Relaxed structures: amorphous Al60Hf29Y6Sr5 oxide

A learned potential made each cell by melting and quenching, and DFT then relaxed it at 0 K.

A cell of the glass, with its volume free (Al22Hf11O60Sr2Y2), relaxed in r2SCAN+rVV10:
97
Lattice="10.4017 0 0 0 10.4017 0 0 0 10.4017" pbc="T T T"
O 6.125 2.002 0.143
Al 8.66 4.921 0.184
O 5.661 7.314 0.238
Al 9.137 2.001 0.49
Al 4.429 9.106 0.481
O 2.774 3.065 0.575
O 8.124 6.483 0.567
Al 9.511 9.528 0.657
O 3.389 0.296 0.788
Al 4.961 5.797 0.835
O 8.102 3.453 1.028
Al 1.105 3.65 0.986
O 8.346 0.59 1.124
Al 7.227 7.922 1.192
Al 6.265 3.417 1.259
Y 2.007 6.886 1.333
O 6.033 9.612 1.273
O 0.201 2.259 1.389
Al 3.554 1.824 1.62
O 0.719 10.063 1.62
O 3.673 8.27 1.922
O 8.736 8.607 1.983
O 6.126 4.984 2.176
O 3.776 5.689 2.169
O 4.915 2.779 2.311
O 1.299 4.671 2.353
O 6.487 7.626 2.863
O 0.946 7.516 3.022
O 2.698 1.514 3.149
Al 4.568 4.424 3.151
Al 4.83 8.203 3.181
Sr 7.253 0.019 3.269
Al 9.804 8.201 3.313
Hf 0.777 0.62 3.405
Al 1.486 3.781 3.861
O 4.79 9.725 4.092
O 9.647 9.85 4.115
O 0.328 2.419 4.18
O 3.207 4.081 4.311
Hf 6.94 6.229 4.341
O 8.727 7.244 4.335
O 4.78 7.17 4.641
O 5.578 4.608 4.664
O 8.096 4.466 4.797
Hf 3.795 0.9 4.874
Sr 2.15 6.554 4.908
O 1.912 10.314 5.048
O 5.412 2.116 5.078
O 0.744 4.695 5.156
Al 6.789 3.323 5.294
O 8.006 2.043 5.676
O 6.933 9.632 5.681
Hf 9.702 3.51 5.77
O 0.345 8.123 5.87
Hf 8.768 8.403 6.066
Hf 5.171 8.496 6.133
O 2.901 2.3 6.211
Hf 4.252 3.837 6.202
O 6.975 7.148 6.155
Al 1.605 9.206 6.395
Al 7.344 0.682 6.573
O 3.032 8.146 6.585
O 4.362 10.387 6.648
O 6.243 3.851 6.925
O 3.552 5.419 7.06
O 0.252 1.923 7.156
O 8.765 10.255 7.248
O 9.758 4.443 7.452
Al 1.906 2.187 7.649
O 9.036 7.548 7.87
O 5.194 7.6 7.944
O 6.362 1.135 7.973
O 1.046 9.376 8.063
Al 4.436 0.838 8.225
Al 9.652 0.982 8.225
Hf 3.314 6.999 8.335
O 4.43 2.784 8.37
O 1.224 6.506 8.391
Al 0.605 4.856 8.533
O 2.63 0.929 8.648
O 1.956 3.708 8.57
Al 0.174 7.913 8.594
Hf 6.589 3.174 8.783
Y 7.164 6.927 8.805
O 8.433 2.006 9.147
O 7.714 4.801 9.08
O 5.025 9.978 9.361
Al 3.55 3.884 9.561
O 10.241 0.491 9.798
O 2.965 8.387 9.892
Hf 6.831 0.203 10.012
O 3.392 5.674 9.95
O 7.946 8.903 9.977
Hf 1.742 10.059 10.088
O 5.359 4.296 10.238
O 0.042 4.648 10.26
O 0.306 8.313 10.308

A cell of the glass, with its volume free (Al24Hf11O63Sr2Y2), relaxed in r2SCAN+rVV10:
102
Lattice="10.7322 0 0 0 10.7322 0 0 0 10.7322" pbc="T T T"
Al 2.782 8.317 0.231
O 6.471 7.951 0.281
Hf 0.423 1.065 0.644
O 5.684 0.098 0.694
O 4.444 2.637 0.737
O 4.032 5.335 0.742
Al 7.295 0.908 0.762
O 9.163 1.388 0.816
Al 5.036 6.918 0.799
O 8.313 4.432 1.118
O 1.392 7.738 1.142
Y 3.696 0.622 1.252
O 9.024 7.405 1.317
O 4.212 8.455 1.385
Al 6.117 9.314 1.407
O 0.145 3.219 1.451
O 7.809 10.073 1.572
Al 9.155 2.95 1.847
Al 3.954 3.95 1.787
O 1.767 1.332 2.073
O 10.644 10.116 2.052
O 6.053 6.389 2.249
O 7.417 1.94 2.281
Hf 0.002 8.064 2.42
Hf 8.145 5.945 2.627
Hf 8.998 0.182 2.992
Al 1.031 2.784 3.029
O 2.682 3.609 2.961
O 5.098 3.817 3.101
O 5.939 9.155 3.173
Al 6.614 3.057 3.337
O 4.323 0.82 3.42
O 9.981 2.001 3.363
O 9.896 6.343 3.413
O 7.992 4.136 3.579
Al 5.786 7.44 3.631
O 1.377 7.218 4.022
O 9.339 9.175 4.008
O 7.391 7.138 4.297
Hf 3.891 2.636 4.448
O 0.253 4.161 4.467
O 4.397 7.666 4.609
Hf 4.586 9.964 4.573
Al 0.313 5.956 4.744
O 1.836 2.163 4.847
O 2.651 9.597 4.752
O 8.343 0.816 4.937
O 6.1 2.43 4.891
Al 2.697 7.842 4.959
Al 8.04 8.623 5.043
Y 8.953 3.14 5.344
O 6.533 9.545 5.66
Sr 0.891 0.024 5.901
Al 1.172 3.477 5.884
O 3.948 3.841 5.998
O 4.578 0.634 6.108
Hf 6.763 0.969 6.148
O 10.376 6.836 6.158
O 8.247 4.993 6.319
O 1.626 5.215 6.344
O 2.611 7.662 6.695
O 8.519 8.497 6.728
O 10.45 3.073 6.898
Sr 6.008 4.615 7.084
O 7.453 2.542 7.176
Al 3.025 4.532 7.373
Hf 8.667 6.478 7.416
O 2.01 3.008 7.479
O 6.638 6.966 7.616
Hf 1.002 6.918 7.69
Hf 6.782 8.915 7.778
O 0.284 9.053 7.796
Al 4.409 0.083 7.884
O 4.068 5.884 7.91
O 4.666 9.042 7.936
O 2.453 0.247 7.98
O 6.283 0.161 7.959
O 8.996 0.57 7.984
Al 3.726 7.612 8.194
O 10.294 5.68 8.434
Al 9.661 9.861 8.643
Al 8.165 1.942 8.681
Hf 0.299 3.791 8.716
Al 2.73 2.018 8.772
O 3.84 3.648 9.027
O 1.909 5.256 8.985
O 2.142 8.11 9.131
Al 1.556 9.824 9.066
O 4.323 1.313 9.167
O 9.115 3.352 9.343
O 8.349 8.85 9.275
O 6.28 4.212 9.609
O 8.201 6.158 9.596
Al 3.623 5.344 9.694
O 1.287 2.234 9.818
Al 5.303 2.717 9.886
O 0.06 10.413 9.877
O 6.986 1.827 10.011
O 4.076 7.144 9.987
Al 7.926 4.508 10.121
Al 8.127 7.628 10.54
O 2.479 10.098 10.644

A cell of the glass, with its volume free (Al23Hf11O63Sr2Y3), relaxed in r2SCAN+rVV10:
102
Lattice="10.7806 0 0 0 10.7806 0 0 0 10.7806" pbc="T T T"
Al 2.426 1.585 0.067
Hf 8.638 7.094 0.085
Al 10.739 3.664 0.296
O 4.119 9.537 0.333
O 5.284 5.082 0.443
Y 10.172 0.577 0.454
O 0.903 2.246 0.588
O 3.247 6.759 0.567
O 1.275 8.344 0.7
Y 5.301 7.593 0.805
O 10.359 6.4 0.988
Al 6.91 5.042 1.124
O 1.627 4.727 1.173
Al 6.771 2.056 1.537
O 3.199 1.23 1.595
O 8.367 1.417 1.566
O 7.312 6.676 1.593
O 9.974 3.97 1.9
Al 3.036 5.632 1.864
Hf 4.282 10.442 2.153
O 6.767 3.756 2.34
O 5.716 1.077 2.501
Al 1.383 8.157 2.459
O 5.782 8.99 2.48
Al 0.28 5.284 2.557
O 1.737 6.472 2.846
O 2.795 9.074 2.898
O 10.676 0.89 3.023
O 4.369 5.44 2.985
Y 9.211 2.475 3.311
O 10.757 8.769 3.365
Sr 2.098 2.085 3.585
Al 5.55 4.263 3.601
O 10.071 6.078 3.926
O 4.454 3.02 4.08
O 0.87 4.202 4.117
Al 6.185 8.834 4.161
Al 10.771 10.404 4.197
O 4.074 10.66 4.202
O 7.204 2.13 4.453
O 7.534 7.681 4.577
Hf 5.323 1.33 4.728
Al 3.022 9.218 4.735
Hf 9.593 7.814 4.797
O 4.743 8.122 4.916
Sr 2.84 5.575 4.969
O 1.579 10.455 4.963
O 6.451 4.818 5.083
O 9.307 9.903 5.073
O 6.548 10.27 5.175
O 9.252 3.497 5.329
Al 10.367 4.826 5.257
O 1.951 7.8 5.294
Al 7.203 6.296 5.668
O 3.189 1.685 5.986
O 10.746 1.281 6.236
Hf 7.464 3.118 6.182
O 8.857 5.97 6.174
Al 8.005 10.457 6.152
O 10.423 7.845 6.645
O 5.668 2.179 6.656
Al 4.85 8.007 6.66
O 3.334 9.386 6.661
Hf 1.699 0.59 6.81
O 8.215 1.273 6.826
O 0.363 5.152 6.927
O 6.355 7.008 7.009
O 2.932 4.13 7.113
O 3.667 6.775 7.139
Hf 1.769 7.991 7.274
O 8.124 9.319 7.535
Al 9.944 6.362 7.625
Hf 3.981 2.455 7.686
O 0.886 9.751 7.748
Hf 9.841 1.96 7.944
O 8.293 3.5 8.05
O 5.48 9.064 7.994
Al 3.829 5.342 8.088
O 1.121 2.463 8.161
Al 1.338 4.259 8.238
Al 7.025 8.087 8.322
Al 3.947 9.78 8.338
O 3.405 0.63 8.362
O 5.118 4.23 8.525
Hf 9.889 9.103 8.594
O 8.72 7.117 8.7
O 0.448 7.268 8.823
O 9.784 0.306 8.986
O 2.472 5.418 9.144
O 2.851 8.585 9.058
O 0.195 4.707 9.634
Al 8.026 3.456 9.787
O 3.62 2.649 9.953
O 6.771 7.845 10.047
O 9.499 2.584 10.132
Al 5.012 3.695 10.219
O 1.611 0.046 10.46
O 6.524 2.729 10.599
O 8.048 5.005 10.56
Hf 1.313 6.403 10.551
O 9.445 8.973 10.554
Al 2.429 9.318 10.609

A cell of the glass, with its volume free (Al22Hf11O60Sr2Y2), relaxed in r2SCAN+rVV10:
97
Lattice="10.3406 0 0 0 10.3406 0 0 0 10.3406" pbc="T T T"
Al 1.506 1.484 0.015
Hf 2.795 6.57 0.071
O 3.962 4.85 0.419
O 7.611 2.907 0.576
O 4.808 2.267 0.794
O 6.206 6.025 0.804
O 10.248 9.429 0.824
Al 9.11 2.084 1.013
O 6.328 8.696 1.06
Sr 4.127 9.902 1.121
O 9.551 5.174 1.167
O 3.992 7.543 1.31
Hf 8.296 9.007 1.527
O 8.14 0.708 1.601
O 1.821 0.85 1.619
Al 3.821 3.567 1.577
O 1.7 5.94 1.655
Al 0.676 4.506 1.974
O 2.165 3.385 2.068
O 10.138 2.813 2.229
Hf 6.461 2.122 2.279
Al 0.775 9.778 2.343
Hf 5.553 7.068 2.48
O 5.539 0.549 2.913
O 4.917 3.455 2.95
O 7.702 7.469 2.861
O 2.076 8.746 2.869
Al 1.282 2.102 3
O 9.444 9.067 3.28
Y 8.403 5.112 3.449
O 3.89 6.016 3.44
O 0.551 0.614 3.695
O 7.519 3.146 3.665
O 0.375 4.934 3.717
Y 1.893 6.556 3.809
O 6.289 5.716 3.942
O 4.791 8.602 3.985
Al 4.856 4.727 4.135
Al 3.156 9.234 4.173
O 7.706 0.702 4.323
Al 9.393 0.213 4.523
Al 8.379 7.988 4.459
O 3.45 0.539 4.634
O 1.614 2.759 4.69
Hf 5.766 0.044 4.893
O 8.631 6.471 5.317
O 2.311 8.298 5.404
O 7.024 8.681 5.388
Al 0.618 4.105 5.467
O 5.654 2.033 5.566
Al 2.505 1.591 5.693
Hf 7.742 2.402 5.684
O 9.168 4.006 5.657
O 9.578 9.041 5.67
O 4.263 4.665 5.752
O 9.54 1.332 5.936
O 1.187 5.705 6.061
Sr 5.126 7.017 6.231
Al 0.911 9.003 6.19
O 6.71 4.094 6.505
O 1.556 0.295 6.623
Al 5.003 3.356 6.662
O 7.098 0.485 6.808
O 4.722 9.693 6.828
O 3.44 2.377 6.967
Hf 8.224 5.325 7.044
Hf 8.001 9.08 7.238
O 1.021 3.157 7.257
Al 1.019 6.282 7.736
O 7.412 7.16 7.67
O 1.069 8.139 7.692
Hf 10.226 1.549 7.823
O 8.569 2.689 7.917
Hf 3.015 9.655 8.015
Al 5.788 0.336 8.05
Al 2.578 3.669 8.108
O 9.747 5.718 8.389
O 9.52 9.855 8.352
O 4.527 3.86 8.46
O 2.23 5.363 8.626
O 6.1 1.977 8.71
O 4.95 6.603 8.829
O 6.659 9.348 8.817
O 7.058 4.798 8.985
O 4.244 0.482 9.091
O 1.489 0.132 9.208
Al 7.403 3.081 9.165
Al 4.426 2.246 9.401
O 3.112 8.359 9.375
Al 0.395 8.974 9.444
O 2.616 2.59 9.582
Al 5.342 5.075 9.622
Hf 6.54 7.49 9.699
O 0.784 7.259 9.942
O 10.197 1.979 9.969
Al 9.671 6.254 10.148
O 8.524 7.608 10.284

A cell of the glass, with its volume free (Al22Hf11O60Sr2Y2), relaxed in r2SCAN+rVV10:
97
Lattice="10.4327 0 0 0 10.4327 0 0 0 10.4327" pbc="T T T"
O 3.3 0.239 0.059
Hf 2.24 4.879 0.121
Y 6.202 9.048 0.06
O 4.321 5.115 0.25
O 0.043 4.204 0.271
O 6.414 3.769 0.612
O 1.527 8.686 0.644
Al 7.006 2.137 0.659
Al 9.956 5.901 0.95
O 9.452 0.106 1.21
Hf 0.239 2.315 1.211
O 9.146 7.669 1.198
O 4.438 8.356 1.177
O 2.177 3.171 1.27
Al 3.01 9.366 1.31
Al 10.369 8.977 1.402
O 1.245 6.009 1.493
Hf 5.197 4.629 2.054
O 6.343 6.495 2.104
O 1.483 1 2.231
O 7.114 1.529 2.32
O 7.189 9.073 2.263
Al 8.171 0.13 2.489
O 4.488 2.786 2.547
Al 7.943 7.201 2.499
O 9.006 5.642 2.638
Al 4.868 7.413 2.584
O 9.487 2.833 2.7
Al 2.765 2.29 2.769
O 4.028 5.935 3.099
O 0.251 9.045 3.135
O 2.908 9.276 3.079
O 6.546 4.078 3.469
Al 1.495 0.015 3.779
O 2.038 3.48 3.846
Hf 8.543 4.082 3.853
Sr 1.728 5.818 3.904
Hf 5.776 2.137 3.979
O 3.205 1.038 4.1
O 5.214 8.239 4.08
O 8.059 7.666 4.245
O 8.425 10.187 4.234
O 5.78 0.172 4.288
Al 4.128 9.871 4.285
Al 6.832 9.081 4.355
O 0.262 1.271 4.65
Hf 9.922 8.505 4.919
Al 0.999 2.818 5.029
O 7.613 2.33 5.093
O 10.131 4.034 5.213
O 1.28 9.522 5.369
Sr 5.533 5.931 5.485
O 5.047 3.105 5.636
O 10.418 6.72 5.573
Hf 9.003 1.018 5.841
O 7.724 4.778 5.848
O 3.871 9.582 6.012
O 6.651 8.853 6.254
O 1.852 2.771 6.54
O 2.979 5.39 6.453
O 9.233 9.48 6.584
Hf 9.401 5.371 6.699
Al 2.291 9.712 6.798
Hf 6.623 2.92 7.066
Al 5.077 8.883 7.066
Hf 3.584 3.575 7.178
O 4.674 7.243 7.309
O 7.626 1.218 7.439
O 10.177 1.59 7.36
Al 7.959 8.575 7.378
Al 3.059 6.72 7.625
O 8.394 6.889 7.642
O 2.017 8.174 7.62
O 5.3 4.669 7.777
O 2.718 0.52 8.009
O 4.942 2.166 8.101
Al 0.918 2.762 8.093
O 10.136 4.135 8.125
O 7.565 3.936 8.525
O 5.159 9.635 8.61
O 2.37 3.662 8.837
Y 9.181 0.538 9.059
Al 4.58 0.772 9.138
O 8.117 8.987 9.109
O 0.52 9.62 9.102
O 2.433 6.486 9.274
Al 1.227 7.916 9.295
Al 1.813 0.325 9.48
Hf 6.145 5.156 9.532
Al 8.492 7.144 9.509
Al 9.032 3.978 9.587
O 10.267 6.903 9.597
O 0.748 1.723 9.682
O 6.608 7.072 9.665
O 6.062 0.904 10.289
O 8.374 5.485 10.303
O 8.668 2.353 10.38

A cell of the glass, with its volume free (Al23Hf11O62SrY3), relaxed in r2SCAN+rVV10:
100
Lattice="10.5587 0 0 0 10.5587 0 0 0 10.5587" pbc="T T T"
O 4.655 1.617 0.047
O 6.899 0.381 0.143
Hf 0.931 5.667 0.143
Al 4.355 10.481 0.087
Hf 6.448 2.624 0.236
O 1.307 2.032 0.428
O 9.411 6.48 0.608
O 5.21 9.082 0.778
O 2.772 10.354 0.813
O 2.514 4.493 0.946
O 4.221 6.58 0.886
O 8.363 2.73 1.113
O 0.507 9.816 1.163
O 0.09 3.969 1.283
Hf 9.842 8.26 1.66
Al 6.633 9.988 1.664
Al 1.666 3.161 1.824
O 1.075 6.845 1.802
O 5.849 3.543 2.017
Hf 4.19 4.811 2.062
Al 4.75 7.838 2.125
O 8.281 9.621 2.296
O 3.364 2.802 2.446
Al 1.899 9.764 2.357
O 6.487 0.939 2.675
O 3.191 8.507 2.782
Y 9.305 3.46 2.98
O 6.024 8.794 2.969
O 5.289 6.296 3.073
O 8.756 7.351 3.236
O 0.596 8.76 3.339
O 9.673 1.28 3.384
Al 5.962 2.49 3.531
O 0.988 3.05 3.525
O 2.035 0.585 3.608
Al 8.063 0.669 3.652
O 2.934 5.296 3.695
Hf 1.827 7.169 3.669
Al 7.566 8.517 3.835
Al 3.145 1.932 3.928
O 0.382 5.615 4.173
O 8.321 4.907 4.348
Al 0.484 1.137 4.449
O 7.563 2.428 4.376
Al 9.346 6.29 4.492
O 4.766 1.617 4.635
O 5.561 3.993 4.71
Al 1.684 4.319 4.656
O 7.709 9.982 4.818
Hf 5.234 6.054 5.032
Sr 5.209 9.824 5.042
O 2.89 3.09 5.224
O 3.77 7.388 5.164
O 6.537 7.65 5.234
Al 7.375 3.959 5.511
O 0.231 10.348 5.607
O 1.285 7.752 5.66
O 9.148 7.468 5.834
O 0.384 2.166 5.931
Al 10.417 8.7 5.997
Al 4.468 2.957 6.115
O 1.274 4.764 6.447
Al 2.798 8.132 6.402
O 6.806 5.481 6.466
O 3.231 9.796 6.486
O 8.821 3.651 6.739
O 4.166 4.714 6.932
O 6.344 3.001 6.953
Al 0.039 3.588 6.963
Hf 7.424 7.497 7.132
O 8.713 0.818 7.373
Hf 0.173 0.718 7.487
O 3.874 1.91 7.529
Al 7.908 2.347 7.511
Al 2.564 5.398 7.51
O 10.319 9.143 7.745
O 3.006 7.089 7.76
Al 3.419 0.244 7.865
O 7.184 9.234 7.967
Hf 5.901 4.797 8.271
O 0.388 2.621 8.372
O 5.817 6.805 8.406
O 8.816 6.835 8.481
O 1.899 0.445 8.768
O 4.29 9.819 9.014
O 2.197 4.85 9.095
Al 10.059 8.009 9.067
O 7.877 2.208 9.248
Hf 8.173 10.426 9.26
Y 3.012 2.852 9.512
O 10.014 4.615 9.472
Y 4.161 7.67 9.549
O 10.083 0.678 9.682
O 0.992 7.38 9.655
O 4.94 3.879 9.752
O 7.258 4.696 9.756
Al 8.668 5.682 9.818
O 9.042 8.889 10.24
Hf 9.888 2.745 10.276
Al 1.208 0.286 10.478
